Relaxed structures from a DFT study of these cases:
- tricarbonyl(trimethylenemethane)ruthenium adsorbed on a full inhibitor layer of bis(dimethylamino)dimethylsilane (bound by SiMe2(NMe2)2 + H* → SiC4H12N* + C2H7N; 2.0 per nm²) on amorphous TiO2 with 4.1 OH per nm²
- the reaction O-H* + Ru(tmm)(CO)3 → O-Ru(CO)3(tmm·H)* (Ru(tmm)(CO)3 = tricarbonyl(trimethylenemethane)ruthenium) at a full inhibitor layer of bis(dimethylamino)dimethylsilane (bound by SiMe2(NMe2)2 + H* → SiC4H12N* + C2H7N; 2.0 per nm²) on amorphous TiO2 with 4.1 OH per nm²
- the reaction Ru(tmm)(CO)3 → Ru(tmm)(CO)2* + CO (Ru(tmm)(CO)3 = tricarbonyl(trimethylenemethane)ruthenium) at a full inhibitor layer of bis(dimethylamino)dimethylsilane (bound by SiMe2(NMe2)2 + H* → SiC4H12N* + C2H7N; 2.0 per nm²) on amorphous TiO2 with 4.1 OH per nm²
- the reaction [C4H12NSi]* + Ru(tmm)(CO)3 → [C4H12NSi]Ru(tmm)(CO)2* + CO (Ru(tmm)(CO)3 = tricarbonyl(trimethylenemethane)ruthenium) at a full inhibitor layer of bis(dimethylamino)dimethylsilane (bound by SiMe2(NMe2)2 + H* → SiC4H12N* + C2H7N; 2.0 per nm²) on amorphous TiO2 with 4.1 OH per nm²
- tricarbonyl(trimethylenemethane)ruthenium adsorbed on a full inhibitor layer of bis(dimethylamino)dimethylsilane (bound by SiMe2(NMe2)2 + H* → SiC4H12N* + C2H7N; 2.0 per nm²), less one molecule per cell, on amorphous TiO2 with 4.1 OH per nm²
- the reaction O-H* + Ru(tmm)(CO)3 → O-Ru(CO)3(tmm·H)* (Ru(tmm)(CO)3 = tricarbonyl(trimethylenemethane)ruthenium) at a full inhibitor layer of bis(dimethylamino)dimethylsilane (bound by SiMe2(NMe2)2 + H* → SiC4H12N* + C2H7N; 2.0 per nm²), less one molecule per cell, on amorphous TiO2 with 4.1 OH per nm²
- the reaction Ru(tmm)(CO)3 → Ru(tmm)(CO)2* + CO (Ru(tmm)(CO)3 = tricarbonyl(trimethylenemethane)ruthenium) at a full inhibitor layer of bis(dimethylamino)dimethylsilane (bound by SiMe2(NMe2)2 + H* → SiC4H12N* + C2H7N; 2.0 per nm²), less one molecule per cell, on amorphous TiO2 with 4.1 OH per nm²
- the reaction [C4H12NSi]* + Ru(tmm)(CO)3 → [C4H12NSi]Ru(tmm)(CO)2* + CO (Ru(tmm)(CO)3 = tricarbonyl(trimethylenemethane)ruthenium) at a full inhibitor layer of bis(dimethylamino)dimethylsilane (bound by SiMe2(NMe2)2 + H* → SiC4H12N* + C2H7N; 2.0 per nm²), less one molecule per cell, on amorphous TiO2 with 4.1 OH per nm²

They can include metastable forms and reference structures, such as a clean host or a free molecule. Learned potentials proposed many of the starting structures, and made any amorphous part.

A slab (C15H34N2O78RuSi2Ti36), relaxed in r2SCAN+rVV10 with the first 47 atoms held:
168
Lattice="13 0 0 -6.5 11.2583 0 0 0 32.5" pbc="T T F"
O 7.145 3.862 6
O -3.152 5.491 6.403
O 4.19 3.112 6.476
O 3.922 0.177 6.751
Ti 8.773 4.061 6.781
O -2.293 8.465 6.923
O 9.6 2.466 7.042
Ti 5.65 3.967 7.07
Ti -2.344 6.75 7.476
Ti 3.905 1.723 7.724
O 5.365 5.664 7.66
Ti -2.189 10.043 7.885
O -0.652 6.258 7.987
Ti 9.406 1.253 8.396
O 8.118 4.448 8.43
O 4.618 8.38 8.356
O 4.009 11.092 8.418
O 5.609 2.754 8.466
O 7.615 0.843 8.588
O 2.293 1.978 8.579
O -0.467 9.516 8.633
O -3.709 9.711 8.83
Ti 5.281 6.845 9.042
O 4.681 0.531 9.054
O -3.212 6.684 9.059
O 7.301 7.459 9.077
O 1.489 4.777 9.332
O 6.505 10.214 9.358
Ti 4.756 9.804 9.48
Ti 6.247 1.338 9.596
Ti 8.244 5.801 9.605
Ti 0.101 5.889 9.558
Ti -5.105 9.102 9.731
O 9.809 2.031 9.945
O 3.756 6.204 9.909
Ti 1.299 1.832 10.098
Ti 0.307 9.35 10.187
O 2.165 9.78 10.227
O -0.526 1.768 10.281
O 6.402 5.481 10.282
O 0.693 7.411 10.531
Ti 2.87 4.807 10.566
O -1.097 5.112 10.661
O 4.293 3.589 10.766
O 5.373 8.192 10.752
O -0.17 11.157 10.923
O 1.778 0.325 10.963
O 6.787 2.577 11.076
Ti 10.986 1.42 11.199
O 8.9 5.036 11.156
O 1.805 3.087 11.333
O -1.354 8.971 11.325
O 4.397 10.725 11.262
Ti 5.806 4.256 11.434
O -4.424 8.731 11.418
Ti -2.453 4.946 11.832
Ti 2.682 10.117 11.95
O 1.948 5.51 12.105
O 8.792 0.705 12.157
O 10.685 3.051 12.156
Ti 1.503 7.305 12.308
Ti -2.872 8.573 12.286
O 4.677 5.597 12.357
Ti 5.081 7.516 12.37
O 3.13 8.122 12.357
O 0.955 9.331 12.427
O -2.449 6.768 12.497
Ti 2.178 0.101 12.727
Ti 7.465 1.813 12.667
Ti -0.728 10.363 12.701
O -2.695 10.554 12.754
O 6.811 6.992 12.97
O 11.912 1.201 13.116
Ti 1.848 3.425 13.198
O 6.308 3.909 13.31
O 6.263 0.744 13.469
O 5.476 8.983 13.488
O 2.171 1.674 13.567
O -5.574 10.363 13.577
O -2.205 4.764 13.788
Ti -1.49 2.999 13.892
H 0.206 5.949 13.943
O 0.472 6.88 13.865
O 0.236 3.662 13.952
O -3.771 8.221 14.011
Ti 7.318 8.373 13.993
O 3.539 10.516 14.019
Ti 5.475 10.829 13.976
O 8.364 2.589 14.13
O -1.002 9.259 14.145
O 3.199 4.063 14.245
Ti 4.737 4.979 14.181
Ti -2.967 6.46 14.38
O 4.357 6.712 14.649
H 7.099 0.347 14.987
Ti 7.435 4.185 14.959
O 8.5 5.615 14.975
O 1.515 8.832 15.311
O 10.725 2.455 15.417
H -2.887 10.412 15.413
O -1.775 6.966 15.527
Ti -0.26 8.186 15.452
O 7.868 0.321 15.589
Ti 2.755 10.045 15.608
H 2.945 0.775 15.7
O 5.853 4.71 15.657
O 6.777 8.015 15.667
O 5.931 11.131 15.673
Ti 9.019 1.868 15.841
H 2.191 5.799 16.012
H 1.228 2.282 16.119
Ti 5.062 7.565 16.125
H 0.045 4.709 16.2
C -3.314 11.08 16.17
O 4.049 9.015 16.425
O 8.026 3.22 16.489
O 9.829 0.342 16.825
H -3.688 8.531 16.801
N -4.491 10.48 16.781
H 10.794 0.334 16.894
H -2.532 11.257 16.921
Si 0.528 0.048 16.956
C 0.801 1.882 17.041
C 1.971 6.313 16.951
N 0.529 6.578 17.042
H 2.522 7.247 16.977
C -0.173 5.29 17.1
O -0.554 8.938 17.095
H -0.156 2.384 17.201
H -1.245 5.442 17.163
C -4.156 9.251 17.482
H 5.468 5.724 17.608
O 5.079 6.609 17.659
H 2.316 5.684 17.78
H 8.719 5.763 17.751
H 1.473 2.145 17.862
H -5.041 8.782 17.907
H 10.482 4.004 18.017
H 0.163 4.706 17.965
Si -0.005 7.839 18.2
H -3.437 9.453 18.287
H 5.799 9.646 18.377
C 6.144 10.677 18.47
Ru 7.822 3.208 18.62
H 2.198 8.943 18.596
H 11.768 0.026 18.716
C 5.937 3.294 18.68
C 8.292 5.422 18.689
H -2.276 6.988 18.678
O 4.793 3.365 18.789
C 9.988 3.693 18.931
C 7.874 1.388 19.084
H 7.511 6.041 19.114
C 1.44 8.431 19.192
C -1.393 7.241 19.267
H -6.178 10.731 19.325
O 7.916 0.321 19.513
C 9.055 4.583 19.548
H 10.529 2.989 19.552
H 1.926 7.582 19.68
H -1.112 6.359 19.849
H -1.676 8.027 19.97
H 1.111 9.126 19.965
C 8.278 3.967 20.598
H 7.483 4.543 21.055
H 8.766 3.25 21.249
O 0.402 7.733 25.014
C 0.993 6.851 25.388

A slab (C14H34N2O77RuSi2Ti36), relaxed in r2SCAN+rVV10 with the first 47 atoms held:
166
Lattice="13 0 0 -6.5 11.2583 0 0 0 32.5" pbc="T T F"
O 7.145 3.862 6
O -3.152 5.491 6.403
O 4.19 3.112 6.476
O 3.922 0.177 6.751
Ti 8.773 4.061 6.781
O -2.293 8.465 6.923
O 9.6 2.466 7.042
Ti 5.65 3.967 7.07
Ti -2.344 6.75 7.476
Ti 3.905 1.723 7.724
O 5.365 5.664 7.66
Ti -2.189 10.043 7.885
O -0.652 6.258 7.987
Ti 9.406 1.253 8.396
O 8.118 4.448 8.43
O 4.618 8.38 8.356
O 4.009 11.092 8.418
O 5.609 2.754 8.466
O 7.615 0.843 8.588
O 2.293 1.978 8.579
O -0.467 9.516 8.633
O -3.709 9.711 8.83
Ti 5.281 6.845 9.042
O 4.681 0.531 9.054
O -3.212 6.684 9.059
O 7.301 7.459 9.077
O 1.489 4.777 9.332
O 6.505 10.214 9.358
Ti 4.756 9.804 9.48
Ti 6.247 1.338 9.596
Ti 8.244 5.801 9.605
Ti 0.101 5.889 9.558
Ti -5.105 9.102 9.731
O 9.809 2.031 9.945
O 3.756 6.204 9.909
Ti 1.299 1.832 10.098
Ti 0.307 9.35 10.187
O 2.165 9.78 10.227
O -0.526 1.768 10.281
O 6.402 5.481 10.282
O 0.693 7.411 10.531
Ti 2.87 4.807 10.566
O -1.097 5.112 10.661
O 4.293 3.589 10.766
O 5.373 8.192 10.752
O -0.17 11.157 10.923
O 1.778 0.325 10.963
O 6.787 2.577 11.075
Ti 10.986 1.42 11.199
O 8.9 5.036 11.156
O 1.804 3.087 11.333
O -1.354 8.971 11.325
O 4.397 10.725 11.262
Ti 5.806 4.256 11.434
O -4.425 8.731 11.418
Ti -2.453 4.945 11.832
Ti 2.682 10.117 11.95
O 1.948 5.51 12.105
O 8.792 0.705 12.157
O 10.685 3.051 12.156
Ti 1.503 7.305 12.308
Ti -2.872 8.573 12.286
O 4.677 5.598 12.358
Ti 5.081 7.516 12.37
O 3.13 8.122 12.357
O 0.955 9.331 12.428
O -2.449 6.768 12.497
Ti 2.178 0.101 12.727
Ti 7.464 1.813 12.666
Ti -0.728 10.363 12.702
O -2.695 10.554 12.754
O 6.811 6.992 12.97
O 11.912 1.201 13.116
Ti 1.849 3.425 13.198
O 6.308 3.909 13.31
O 6.262 0.745 13.468
O 5.476 8.983 13.489
O 2.171 1.674 13.567
O -5.574 10.363 13.577
O -2.204 4.764 13.788
Ti -1.489 2.999 13.892
H 0.205 5.95 13.942
O 0.472 6.881 13.865
O 0.237 3.662 13.953
O -3.771 8.22 14.011
Ti 7.318 8.373 13.993
O 3.539 10.517 14.019
Ti 5.475 10.83 13.976
O 8.364 2.589 14.129
O -1.001 9.26 14.146
O 3.199 4.063 14.245
Ti 4.737 4.979 14.181
Ti -2.966 6.46 14.38
O 4.357 6.712 14.65
H 7.099 0.346 14.986
Ti 7.435 4.185 14.96
O 8.5 5.614 14.975
O 1.515 8.831 15.312
O 10.726 2.454 15.416
H -2.888 10.408 15.414
O -1.775 6.967 15.527
Ti -0.26 8.186 15.453
O 7.868 0.32 15.588
Ti 2.754 10.045 15.608
H 2.947 0.772 15.699
O 5.854 4.711 15.657
O 6.778 8.015 15.667
O 5.931 11.132 15.672
Ti 9.019 1.868 15.838
H 2.185 5.795 16.012
H 1.233 2.284 16.115
Ti 5.063 7.566 16.125
H 0.032 4.713 16.206
C -3.313 11.078 16.17
O 4.05 9.017 16.425
O 8.027 3.217 16.49
O 9.826 0.342 16.827
H -3.693 8.53 16.804
N -4.491 10.481 16.782
H 10.79 0.334 16.901
H -2.531 11.254 16.921
Si 0.529 0.052 16.955
C 0.806 1.886 17.037
C 1.969 6.311 16.952
N 0.528 6.58 17.046
H 2.523 7.243 16.975
C -0.179 5.295 17.107
O -0.554 8.94 17.095
H -0.151 2.389 17.195
H -1.25 5.451 17.175
C -4.159 9.252 17.484
H 5.469 5.727 17.612
H 8.727 5.766 17.742
O 5.078 6.612 17.66
H 2.314 5.681 17.78
H 1.477 2.149 17.858
H -5.045 8.785 17.909
H 10.48 4 18.026
H 0.159 4.71 17.97
Si 0 7.845 18.201
H -3.44 9.453 18.289
H 5.793 9.657 18.379
C 6.143 10.686 18.47
Ru 7.814 3.219 18.621
H 2.203 8.952 18.586
H 11.771 0.039 18.717
C 5.929 3.308 18.676
C 8.293 5.432 18.68
H -2.27 6.995 18.692
O 4.785 3.38 18.78
C 9.981 3.697 18.939
C 7.861 1.402 19.094
H 7.513 6.057 19.098
C 1.448 8.441 19.186
C -1.385 7.252 19.276
H -6.177 10.737 19.325
O 7.899 0.337 19.528
C 9.049 4.594 19.547
H 10.516 2.994 19.567
H 1.937 7.593 19.675
H -1.102 6.376 19.864
H -1.667 8.044 19.974
H 1.122 9.137 19.959
C 8.265 3.987 20.597
H 7.47 4.57 21.047
H 8.746 3.272 21.253

A slab (C15H34N2O78RuSi2Ti36), relaxed in r2SCAN+rVV10 with the first 47 atoms held:
168
Lattice="13 0 0 -6.5 11.2583 0 0 0 32.5" pbc="T T F"
O 7.145 3.862 6
O -3.152 5.491 6.403
O 4.19 3.112 6.476
O 3.922 0.177 6.751
Ti 8.773 4.061 6.781
O -2.293 8.465 6.923
O 9.6 2.466 7.042
Ti 5.65 3.967 7.07
Ti -2.344 6.75 7.476
Ti 3.905 1.723 7.724
O 5.365 5.664 7.66
Ti -2.189 10.043 7.885
O -0.652 6.258 7.987
Ti 9.406 1.253 8.396
O 8.118 4.448 8.43
O 4.618 8.38 8.356
O 4.009 11.092 8.418
O 5.609 2.754 8.466
O 7.615 0.843 8.588
O 2.293 1.978 8.579
O -0.467 9.516 8.633
O -3.709 9.711 8.83
Ti 5.281 6.845 9.042
O 4.681 0.531 9.054
O -3.212 6.684 9.059
O 7.301 7.459 9.077
O 1.489 4.777 9.332
O 6.505 10.214 9.358
Ti 4.756 9.804 9.48
Ti 6.247 1.338 9.596
Ti 8.244 5.801 9.605
Ti 0.101 5.889 9.558
Ti -5.105 9.102 9.731
O 9.809 2.031 9.945
O 3.756 6.204 9.909
Ti 1.299 1.832 10.098
Ti 0.307 9.35 10.187
O 2.165 9.78 10.227
O -0.526 1.768 10.281
O 6.402 5.481 10.282
O 0.693 7.411 10.531
Ti 2.87 4.807 10.566
O -1.097 5.112 10.661
O 4.293 3.589 10.766
O 5.373 8.192 10.752
O -0.17 11.157 10.923
O 1.778 0.325 10.963
O 6.783 2.585 11.072
O 8.905 5.017 11.146
Ti 10.987 1.406 11.189
O 4.383 10.727 11.238
O 1.796 3.102 11.317
O -1.355 8.964 11.329
Ti 5.799 4.273 11.449
O -4.451 8.762 11.443
Ti -2.45 4.929 11.827
Ti 2.69 10.117 11.942
O 1.962 5.511 12.114
O 8.795 0.696 12.169
O 10.707 3.024 12.161
Ti 1.512 7.314 12.309
Ti -2.879 8.561 12.279
O 4.687 5.633 12.351
Ti 5.093 7.561 12.393
O 3.136 8.146 12.376
O 0.957 9.327 12.427
O -2.467 6.753 12.482
Ti 7.449 1.801 12.645
Ti 2.195 0.099 12.728
Ti -0.73 10.353 12.708
O -2.693 10.528 12.767
O 6.816 7.022 12.956
O 11.971 1.157 13.143
Ti 1.896 3.452 13.181
O 6.291 3.932 13.331
O 6.238 0.747 13.439
O 2.302 1.698 13.484
O 5.532 9.072 13.475
O -5.512 10.42 13.725
O -2.158 4.76 13.774
Ti -1.453 2.994 13.876
O 0.284 3.639 13.941
H 0.209 5.961 13.932
O 0.483 6.89 13.86
O -3.744 8.211 14.012
Ti 7.348 8.399 13.971
O 8.339 2.602 14.095
O 3.6 10.572 14.084
Ti 5.533 10.891 14.138
O 3.228 4.107 14.248
Ti 4.771 5.011 14.176
O -0.978 9.276 14.173
Ti -2.951 6.442 14.378
O 4.397 6.77 14.618
H 7.061 0.341 14.954
Ti 7.446 4.162 15.029
O 8.523 5.575 14.959
O 1.526 8.819 15.348
O 10.743 2.422 15.363
O 7.846 0.31 15.533
O -1.745 6.937 15.512
Ti -0.259 8.186 15.468
O 6.819 8.021 15.639
Ti 2.75 10.058 15.625
H 2.279 1.499 15.743
O 5.869 4.77 15.678
O 12.513 0.076 15.849
Ti 9.005 1.86 15.757
H 1.133 2.803 16.003
H 2.189 5.772 16.061
Ti 5.09 7.592 16.108
H -0.049 4.764 16.232
H -4.607 9.771 16.324
C 5.273 1.961 16.393
O 4.102 9.066 16.404
C 1.623 1.954 16.481
O 8.12 3.181 16.512
O 9.729 0.355 16.862
C 1.984 6.308 16.993
H 2.545 7.236 16.99
H 10.674 0.357 17.057
Si 0.351 0.789 17.126
N 0.547 6.592 17.095
O -0.609 8.925 17.105
H -3.452 10.905 17.071
C -0.175 5.311 17.172
H 2.232 2.342 17.295
H -1.238 5.463 17.333
C -4.226 10.167 17.268
O 4.932 2.102 17.457
H 11.526 2.355 17.625
H 5.41 5.726 17.565
O 5.057 6.624 17.631
H 6.309 9.245 17.582
H 2.33 5.694 17.831
H -3.779 9.341 17.821
H 0.233 4.694 17.981
N -5.315 10.776 18.076
C -0.862 1.678 18.224
Si 0.029 7.884 18.222
H 2.244 9.023 18.428
C 6.728 9.714 18.469
H 11.479 1.046 18.823
H -0.292 2.285 18.927
H -2.181 6.997 18.894
H -2.039 10.399 18.93
C 1.469 8.648 19.1
H 7.236 8.958 19.064
H 5.919 10.134 19.065
C -1.252 7.264 19.402
C 2.191 2.19 19.74
O 2.304 3.34 19.667
H 1.112 9.49 19.699
C -2.23 11.097 19.738
H 4.93 0.696 19.787
H 1.944 7.933 19.776
H -0.894 6.383 19.941
Ru 2.08 0.353 20.061
H -1.48 8.035 20.141
H -3.664 8.84 20.063
C -3.792 9.59 20.835
C -2.823 10.631 20.947
C 0.436 0.455 20.958
O 12.484 0.526 21.604
H -4.316 9.265 21.725
C 3.3 0.42 21.86
H 3.937 1.293 21.936
H 2.768 0.152 22.764

A slab (C14H34N2O77RuSi2Ti36), relaxed in r2SCAN+rVV10 with the first 47 atoms held:
166
Lattice="13 0 0 -6.5 11.2583 0 0 0 32.5" pbc="T T F"
O 7.145 3.862 6
O -3.152 5.491 6.403
O 4.19 3.112 6.476
O 3.922 0.177 6.751
Ti 8.773 4.061 6.781
O -2.293 8.465 6.923
O 9.6 2.466 7.042
Ti 5.65 3.967 7.07
Ti -2.344 6.75 7.476
Ti 3.905 1.723 7.724
O 5.365 5.664 7.66
Ti -2.189 10.043 7.885
O -0.652 6.258 7.987
Ti 9.406 1.253 8.396
O 8.118 4.448 8.43
O 4.618 8.38 8.356
O 4.009 11.092 8.418
O 5.609 2.754 8.466
O 7.615 0.843 8.588
O 2.293 1.978 8.579
O -0.467 9.516 8.633
O -3.709 9.711 8.83
Ti 5.281 6.845 9.042
O 4.681 0.531 9.054
O -3.212 6.684 9.059
O 7.301 7.459 9.077
O 1.489 4.777 9.332
O 6.505 10.214 9.358
Ti 4.756 9.804 9.48
Ti 6.247 1.338 9.596
Ti 8.244 5.801 9.605
Ti 0.101 5.889 9.558
Ti -5.105 9.102 9.731
O 9.809 2.031 9.945
O 3.756 6.204 9.909
Ti 1.299 1.832 10.098
Ti 0.307 9.35 10.187
O 2.165 9.78 10.227
O -0.526 1.768 10.281
O 6.402 5.481 10.282
O 0.693 7.411 10.531
Ti 2.87 4.807 10.566
O -1.097 5.112 10.661
O 4.293 3.589 10.766
O 5.373 8.192 10.752
O -0.17 11.157 10.923
O 1.778 0.325 10.963
O 6.783 2.584 11.069
O 8.906 5.015 11.145
Ti 10.988 1.407 11.189
O 4.382 10.728 11.239
O 1.792 3.104 11.314
O -1.35 8.961 11.334
Ti 5.8 4.272 11.448
O -4.452 8.763 11.443
Ti -2.449 4.927 11.828
Ti 2.69 10.117 11.943
O 1.963 5.511 12.114
O 8.789 0.694 12.173
O 10.708 3.023 12.163
Ti 1.514 7.314 12.308
Ti -2.879 8.557 12.275
O 4.694 5.632 12.355
Ti 5.097 7.56 12.394
O 3.139 8.144 12.379
O 0.959 9.327 12.427
O -2.467 6.75 12.482
Ti 7.444 1.803 12.646
Ti 2.2 0.094 12.724
Ti -0.728 10.352 12.712
O -2.689 10.521 12.767
O 6.823 7.024 12.954
O 11.973 1.156 13.143
Ti 1.896 3.453 13.179
O 6.299 3.924 13.324
O 6.229 0.754 13.449
O 2.318 1.699 13.465
O 5.535 9.071 13.477
O -5.508 10.421 13.724
O -2.154 4.759 13.776
Ti -1.451 2.991 13.879
H 0.206 5.965 13.931
O 0.483 6.893 13.859
O 0.288 3.627 13.951
O -3.738 8.212 14.01
Ti 7.353 8.401 13.969
O 8.341 2.597 14.097
O 3.605 10.572 14.089
Ti 5.537 10.892 14.14
O 3.227 4.108 14.241
Ti 4.776 5.001 14.18
O -0.962 9.289 14.185
Ti -2.949 6.441 14.38
O 4.416 6.761 14.629
H 7.076 0.32 14.935
Ti 7.458 4.157 15.031
O 8.523 5.582 14.964
O 10.743 2.417 15.363
O 1.538 8.811 15.35
O 7.85 0.302 15.53
O -1.741 6.942 15.51
Ti -0.25 8.184 15.474
H 2.201 1.511 15.623
O 6.828 8.026 15.64
Ti 2.756 10.054 15.629
O 5.865 4.718 15.678
O 12.524 0.082 15.847
Ti 9.007 1.853 15.76
H 2.179 5.738 16.036
H 1.221 2.877 16.135
Ti 5.101 7.597 16.113
H -0.072 4.764 16.225
H -4.618 9.734 16.336
O 4.113 9.07 16.413
C 1.666 1.939 16.468
O 8.127 3.177 16.512
O 9.729 0.351 16.869
H 2.559 7.206 16.948
C 1.991 6.282 16.966
H -3.459 10.918 16.994
H 10.673 0.355 17.072
Si 0.372 0.797 17.117
N 0.558 6.582 17.085
O -0.59 8.914 17.116
H 2.392 2.173 17.245
C -0.178 5.309 17.168
C -4.211 10.175 17.248
H -1.237 5.475 17.343
H 5.422 5.709 17.537
H 11.529 2.344 17.613
O 5.08 6.61 17.622
H 6.362 9.223 17.632
H 2.342 5.671 17.804
H -3.728 9.378 17.815
H 0.232 4.686 17.971
N -5.285 10.793 18.069
C -0.848 1.68 18.215
Si 0.066 7.874 18.223
H 2.294 8.996 18.393
C 6.777 9.73 18.5
H 11.503 1.039 18.816
H -1.978 10.555 18.795
H -0.29 2.3 18.915
H -2.133 6.994 18.946
C 1.525 8.63 19.076
H 7.301 9.002 19.117
H 5.964 10.155 19.087
C -1.191 7.259 19.431
C 4.339 0.002 19.597
H 4.97 0.883 19.606
O 2.219 3.426 19.605
C 2.16 2.272 19.681
H 2.003 7.911 19.746
H 1.185 9.476 19.679
Ru 2.143 0.433 20.011
H -0.822 6.377 19.961
H -3.495 8.956 20.01
H -1.398 8.03 20.175
C -3.616 9.71 20.778
C -2.684 10.79 20.837
C 0.53 0.475 20.967
O 12.595 0.516 21.641
H -4.087 9.377 21.695
C 3.436 0.574 21.754
H 4.039 1.472 21.793
H 2.955 0.295 22.684
